Relaxed surfaces of CdBeSe2 (Pna21)

Miller indices refer to the conventional cell with roughly a = 6.8 Å, b = 8.1 Å, c = 6.6 Å. A slab's termination, or an adsorbate's site, needn't be the most stable one. Unless it was free, the lattice is the bulk crystal's, which may come from another functional.

A (102) slab (16 Be, 16 Cd and 32 Se atoms), relaxed in r2SCAN+rVV10 with the first 24 atoms held:
64
Lattice="8.0064 0 0 0 15.0012 0 0 0 26.4241" pbc="T T F"
Se 3.215 12.5 11.466
Se 1.216 3.838 11.586
Se 4.792 4.347 11.78
Cd 4.984 1.722 11.908
Be 1.007 1.627 11.964
Cd 3.022 8.148 12.425
Be 6.999 8.25 12.386
Se 5.219 9.62 12.412
Se 0.788 9.455 12.931
Se 2.788 0.793 13.051
Se 7.218 1.302 13.245
Be 2.996 13.583 13.429
Cd 7.025 13.678 13.373
Cd 0.981 5.102 13.89
Be 5.01 5.205 13.851
Se 6.791 6.575 13.878
Se 3.215 6.409 14.397
Se 1.216 12.749 14.516
Se 4.792 13.258 14.711
Cd 4.984 10.632 14.839
Be 1.007 10.538 14.894
Be 6.999 2.159 15.316
Se 5.219 3.53 15.343
Cd 3.022 2.057 15.356
Se 2.373 12.903 7.07
Se 6.81 3.761 7.9
Be 2.793 11.114 8.06
Se 3.294 3.735 8.422
Cd 0.995 2.569 8.513
Se 1.031 9.899 8.541
Be 5.134 2.615 8.565
Se 4.855 10.71 8.687
Cd 3.015 13.951 9.231
Cd 4.971 8.31 9.417
Se 5.154 0.632 9.468
Be 1.13 8.058 9.527
Be 6.946 14.553 9.974
Se 0.861 0.481 10.05
Se 2.856 6.879 10.072
Se 7.24 7.332 10.331
Be 3.024 4.605 10.444
Cd 6.997 4.7 10.353
Cd 1.023 11.136 10.845
Be 4.971 11.316 10.823
Se 6.816 12.646 10.957
Se 0.77 3.401 15.914
Se 2.785 9.679 15.937
Se 7.213 10.243 16.152
Be 2.977 7.439 16.398
Cd 6.954 7.611 16.378
Se 6.847 0.338 16.667
Be 4.875 14.104 16.83
Cd 1.223 13.987 16.897
Se 3.273 0.491 17.431
Cd 5.388 4.935 17.539
Be 0.558 4.814 17.58
Se 1.174 6.819 17.58
Se 4.709 7.342 17.775
Be 7.068 11.6 17.842
Cd 2.988 11.336 17.944
Se 5.222 12.567 18.414
Cd 7.049 1.991 18.477
Se 0.783 12.303 18.898
Se 7.296 4.298 19.3

A (210) slab (16 Be, 16 Cd and 32 Se atoms), relaxed in r2SCAN+rVV10 with the first 23 atoms held:
64
Lattice="6.5038 0 0 0 17.3808 0 0 0 26.6338" pbc="T T F"
Cd 3.252 13.305 11.135
Se 4.275 15.736 11.149
Be 0.01 15.583 11.349
Be 3.261 2.826 12.009
Se 1.023 3.075 12.039
Se 4.275 4.81 12.093
Be 0.01 5.06 12.123
Be 3.261 9.683 12.782
Se 1.023 9.531 12.982
Cd 0.001 11.961 12.997
Se 3.879 11.799 13.217
Se 0.627 16.229 13.417
Cd 3.252 16.499 13.455
Cd 0.001 1.391 13.79
Se 3.879 1.661 13.828
Se 0.627 6.091 14.028
Cd 3.252 5.929 14.248
Se 4.275 8.359 14.263
Be 0.01 8.207 14.463
Be 3.261 12.83 15.122
Se 1.023 13.08 15.152
Se 4.275 14.814 15.206
Be 0.01 15.064 15.237
Se 0.52 13.501 7.069
Se 3.773 16.572 7.506
Se 0.537 3.407 7.703
Cd 2.913 14.145 7.705
Se 4.282 5.775 7.931
Cd 6.154 15.736 7.96
Cd 2.999 3.6 8.424
Be 6.2 5.146 8.633
Se 0.994 10.369 8.723
Se 4.251 12.194 8.894
Be 0.073 12.377 8.93
Be 3 10.502 9.367
Be 3.266 17.042 9.606
Cd 0.003 1.992 9.839
Se 1.008 16.921 9.862
Se 3.877 1.781 10.112
Cd 3.287 6.482 10.247
Se 0.621 6.246 10.305
Cd 0.042 8.862 10.604
Se 3.882 9.048 10.724
Se 0.62 13.447 10.895
Be 3.289 2.248 15.944
Se 1.022 2.172 16.119
Cd 0.03 4.627 16.199
Se 3.886 4.427 16.321
Se 0.643 8.864 16.507
Cd 3.302 9.064 16.641
Se 3.874 11.66 16.946
Be 6.263 0.688 17.03
Cd 0.036 11.409 16.988
Se 0.651 16.096 17.135
Cd 3.334 16.046 17.387
Se 4.258 1.091 17.551
Be 3.079 5.854 17.762
Be 6.343 7.347 17.845
Se 1.031 5.671 18.392
Se 4.288 7.477 18.473
Be 2.921 12.78 18.592
Cd 6.19 14.272 18.809
Se 1.014 12.133 19.305
Se 3.742 14.528 19.503

A (010) slab (8 Be, 8 Cd and 16 Se atoms), relaxed in r2SCAN+rVV10:
32
Lattice="6.5038 0 0 0 6.759 0 0 0 28.8208" pbc="T T F"
Se 3.801 4.044 7.073
Se 1.063 6.498 7.503
Cd 6.24 4.321 7.829
Be 3.08 5.873 7.901
Se 4.315 0.369 9.182
Cd 3.27 2.8 9.321
Be 0.099 0.461 9.358
Se 0.652 2.639 9.641
Se 0.674 6.017 11.184
Be 0.046 3.857 11.425
Cd 3.304 6.179 11.454
Se 4.302 3.739 11.597
Se 1.06 3.021 13.213
Cd 0.042 0.596 13.372
Be 3.298 2.908 13.404
Se 3.923 0.756 13.639
Se 3.923 4.136 15.181
Cd 0.042 3.976 15.448
Be 3.298 6.288 15.417
Se 1.06 6.4 15.608
Se 4.302 0.359 17.223
Be 0.046 0.477 17.396
Cd 3.304 2.799 17.367
Se 0.674 2.638 17.636
Se 0.652 6.019 19.18
Be 0.099 3.841 19.463
Cd 3.27 6.179 19.5
Se 4.315 3.748 19.638
Be 3.08 2.493 20.92
Cd 6.24 0.942 20.992
Se 1.063 3.118 21.318
Se 3.801 0.665 21.748

A (123) slab (24 Be, 24 Cd and 48 Se atoms), relaxed in r2SCAN+rVV10 with the first 34 atoms held:
96
Lattice="12.3323 0 0 -2.211 15.5547 0 0 0 25.1916" pbc="T T F"
Se 1.249 6.037 10.663
Se 0.417 9.665 10.86
Se 1.804 2.473 11.1
Se 6.608 7.202 11.062
Cd 6.109 0.855 11.195
Cd 5.582 4.768 11.177
Be 4.965 8.735 11.22
Be 4.404 12.616 11.226
Se 7.573 3.046 11.297
Se 5.777 10.83 11.259
Se -0.13 13.881 11.295
Cd 11.622 1.799 11.519
Cd 11.094 5.711 11.501
Be 10.597 9.506 11.485
Be 10.037 13.387 11.49
Se 5.639 14.454 11.492
Se 9.877 11.385 12.497
Se 9.045 15.013 12.694
Se 10.432 7.82 12.935
Se 2.904 12.55 12.897
Cd 2.405 6.203 13.03
Cd 1.877 10.115 13.012
Se 4.283 0.623 13.094
Be 2.911 2.409 13.061
Se 10.709 3.674 13.13
Se 3.869 8.393 13.132
Be 1.261 14.083 13.055
Be 8.543 3.18 13.325
Se 4.146 4.247 13.326
Cd 7.39 11.059 13.335
Be 6.893 14.853 13.319
Cd 7.917 7.146 13.353
Se 8.384 1.178 14.332
Se 7.552 4.805 14.529
Se 5.675 14.432 6.967
Se -0.377 12.29 7.31
Se 0.92 0.23 7.468
Se 0.646 7.945 7.491
Se 6.878 8.177 7.484
Se 7.216 3.463 7.571
Se 0.808 3.752 7.707
Cd 5.932 5.821 7.851
Cd -0.986 9.873 7.894
Cd -0.696 5.823 8.046
Be -1.745 13.761 8.028
Be -0.24 1.932 8.123
Be 4.031 14.301 8.171
Be 5.448 2.611 8.396
Cd 4.979 10.026 8.396
Se 4.982 0.524 8.807
Se 4.111 4.232 9.028
Se 3.514 12.383 9.14
Cd 6.837 15.094 9.107
Se 10.239 1.932 9.246
Be 8.598 3.538 9.306
Be 8.004 7.519 9.31
Se 9.403 5.633 9.39
Se 3.617 8.194 9.542
Se 9.016 13.524 9.476
Cd 2.43 0.359 9.61
Be 1.901 4.14 9.594
Be 1.427 8.073 9.586
Se 9.475 9.121 9.608
Cd 0.905 12.046 9.642
Cd 8.106 11.224 10.087
Se 1.259 2.236 14.68
Se 6.686 13.158 14.744
Se 0.458 5.961 14.908
Be -0.905 7.836 14.949
Se 7.003 9.014 14.907
Cd -1.918 15.221 14.934
Be -0.351 3.829 14.999
Se 0.208 13.707 14.982
Cd 5.889 0.789 15.248
Be 5.412 4.663 15.237
Be 4.816 8.547 15.198
Se 0.515 9.536 15.172
Cd 4.156 12.451 15.308
Cd 3.157 2.481 16.245
Cd 2.49 6.574 16.227
Be 8.646 9.337 16.25
Cd -0.957 11.553 16.201
Cd 10.019 1.323 16.326
Cd 9.373 5.412 16.278
Be 8.171 13.074 16.302
Se 4.944 6.59 16.37
Se 4.006 10.106 16.539
Se 10.118 7.831 16.742
Be 1.909 10.399 16.662
Be 1.57 13.458 16.699
Se 5.475 3.021 16.767
Se 3.443 14.397 16.944
Se 11.057 3.586 16.977
Se 8.987 11.259 17.12
Se 9.087 14.814 17.165
Se 1.025 11.828 17.987

A (110) slab (8 Be, 8 Cd and 16 Se atoms), relaxed in r2SCAN+rVV10 with the first 14 atoms held:
32
Lattice="6.5038 0 0 0 10.4779 0 0 0 24.2014" pbc="T T F"
Cd 3.252 2.347 10.227
Se 0.627 2.077 10.271
Cd 0.001 8.355 11.138
Se 3.879 8.266 11.396
Be 3.261 6.116 11.61
Se 1.023 6.03 11.847
Se 4.275 1.258 12.4
Be 0.01 1.506 12.355
Be 3.261 9.817 12.909
Se 1.023 10.064 12.864
Se 4.275 5.292 13.417
Be 0.01 5.206 13.654
Se 0.627 3.056 13.868
Cd 3.252 2.967 14.126
Se 4.249 7.424 7.142
Se 1.015 5.663 7.581
Be 6.289 7.407 7.785
Se 4.236 1.047 8.162
Be 3.066 5.983 8.154
Se 0.656 9.205 8.695
Cd 3.359 9.186 8.894
Be 6.131 0.64 8.963
Cd 0.041 4.644 9.782
Se 3.889 4.902 9.856
Cd 2.895 6.871 14.954
Se 3.916 9.276 15.002
Cd 0.092 8.856 15.116
Se 0.496 6.294 15.542
Cd 6.216 1.792 15.993
Be 2.908 0.322 16.254
Se 3.762 2.252 16.603
Se 1.006 10.349 17.089

A (120) slab (12 Be, 12 Cd and 24 Se atoms), relaxed in r2SCAN+rVV10:
48
Lattice="6.5038 0 0 0 15.7111 0 0 0 22.9873" pbc="T T F"
Se 4.308 13.581 7.024
Se 3.803 2.181 7.21
Se 4.292 9.394 7.413
Se 3.773 5.822 7.58
Cd 6.17 1.828 8.022
Cd 6.246 5.858 8.033
Be 6.279 9.693 8.033
Be 6.166 13.51 7.986
Se 0.694 11.632 8.401
Cd 3.373 15.59 8.409
Se 1.08 8.029 8.51
Cd 3.403 11.604 8.478
Be 3.366 3.876 8.58
Be 3.395 7.765 8.609
Se 0.716 15.269 8.764
Se 1.086 3.817 8.922
Se 4.354 3.692 10.617
Se 3.958 7.935 10.809
Be 0.092 3.666 10.931
Se 4.324 15.242 10.916
Be 0.066 15.46 10.94
Cd 0.088 7.701 10.987
Cd 0.06 11.667 11.02
Se 3.926 11.655 11.126
Se 0.674 1.712 11.861
Cd 3.312 1.699 11.967
Cd 3.34 5.666 12
Be 3.318 13.617 12.047
Be 3.343 9.701 12.056
Se 1.072 13.836 12.071
Se 0.706 5.431 12.178
Se 1.102 9.675 12.371
Se 4.338 9.549 14.066
Se 3.968 13.809 14.223
Be 0.144 5.602 14.379
Be 0.114 9.491 14.408
Cd 0.151 1.763 14.51
Se 4.332 5.337 14.477
Se 3.945 1.734 14.586
Cd 0.121 13.488 14.579
Be 3.027 3.674 14.954
Cd 2.994 7.509 14.955
Cd 2.918 11.538 14.965
Be 2.914 15.568 15.002
Se 0.521 7.544 15.407
Se 1.04 3.972 15.574
Se 0.551 11.185 15.777
Se 1.056 15.497 15.963

A (100) slab (8 Be, 8 Cd and 16 Se atoms), relaxed in r2SCAN+rVV10:
32
Lattice="6.5038 0 0 0 8.0064 0 0 0 25.991" pbc="T T F"
Se 0.496 1.198 7.069
Se 1.015 4.776 7.395
Cd 2.912 1.032 7.8
Be 3.013 4.929 8.021
Se 4.295 3.201 8.236
Be 0.11 2.974 8.34
Cd 0.108 6.997 8.43
Se 3.936 6.783 8.695
Se 0.677 2.807 10.551
Cd 3.311 3.043 10.738
Be 3.304 7.02 10.856
Se 1.071 7.231 10.925
Se 4.335 0.808 11.673
Be 0.077 1.023 11.767
Cd 0.064 4.999 11.887
Se 3.939 5.238 12.061
Se 0.687 1.235 13.93
Cd 3.316 0.996 14.104
Be 3.329 5.026 14.224
Se 1.083 4.812 14.318
Be 0.052 3.016 15.135
Se 4.323 3.228 15.066
Cd 0.059 7.047 15.253
Se 3.929 6.811 15.44
Se 0.684 2.78 17.296
Cd 3.36 2.994 17.561
Be 3.362 6.977 17.651
Se 1.043 7.204 17.755
Be 6.265 0.925 17.969
Cd 6.164 5.035 18.191
Se 4.267 0.773 18.596
Se 3.748 5.202 18.922

A (210) slab (16 Be, 16 Cd and 32 Se atoms), relaxed in r2SCAN+rVV10 with the first 25 atoms held:
64
Lattice="6.5038 0 0 0 17.3808 0 0 0 26.1749" pbc="T T F"
Be 3.261 17.059 11.077
Cd 0.001 1.956 11.292
Se 1.023 16.907 11.277
Se 3.879 1.795 11.512
Se 0.627 6.224 11.712
Cd 3.252 6.495 11.75
Cd 0.001 8.767 12.085
Se 3.879 9.037 12.123
Se 0.627 13.467 12.323
Cd 3.252 13.305 12.543
Se 4.275 15.736 12.558
Be 0.01 15.583 12.758
Be 3.261 2.826 13.417
Se 1.023 3.075 13.447
Se 4.275 4.81 13.501
Be 0.01 5.06 13.531
Be 3.261 9.683 14.191
Se 1.023 9.531 14.391
Cd 0.001 11.961 14.405
Se 3.879 11.799 14.625
Se 0.627 16.229 14.825
Cd 3.252 16.499 14.863
Cd 0.001 1.391 15.199
Se 3.879 1.661 15.237
Se 0.627 6.091 15.437
Se 1.012 0.38 7.09
Se 4.266 2.194 7.162
Be 3.058 0.528 7.706
Be 6.313 2 7.793
Se 1.027 6.775 8.007
Se 3.759 9.269 8.296
Be 3.037 7.272 8.545
Se 0.491 13.543 8.46
Cd 6.271 8.915 8.626
Cd 0.088 16.09 8.904
Se 3.917 16.401 9.026
Cd 2.917 13.973 9.064
Se 0.631 3.44 9.217
Cd 3.281 3.267 9.344
Se 4.275 5.72 9.417
Be 0.038 5.6 9.597
Be 3.244 10.182 10.256
Se 0.999 10.479 10.32
Se 4.261 12.185 10.37
Be 0.006 12.515 10.351
Cd 3.252 5.851 15.716
Se 4.257 8.325 15.669
Be 0.012 8.221 15.932
Be 3.253 12.791 16.594
Se 0.994 13.059 16.598
Se 4.249 14.803 16.629
Be 6.496 15.075 16.695
Cd 6.177 4.382 17.157
Be 3.345 2.401 17.354
Se 1.028 2.192 17.555
Cd 2.916 9.499 17.582
Cd 6.199 11.135 17.837
Se 3.748 4.513 17.883
Se 0.523 8.691 18.034
Cd 3.014 16.388 18.308
Be 6.274 0.627 18.392
Se 3.788 11.745 18.468
Se 0.506 16.014 18.641
Se 4.275 1.134 18.931
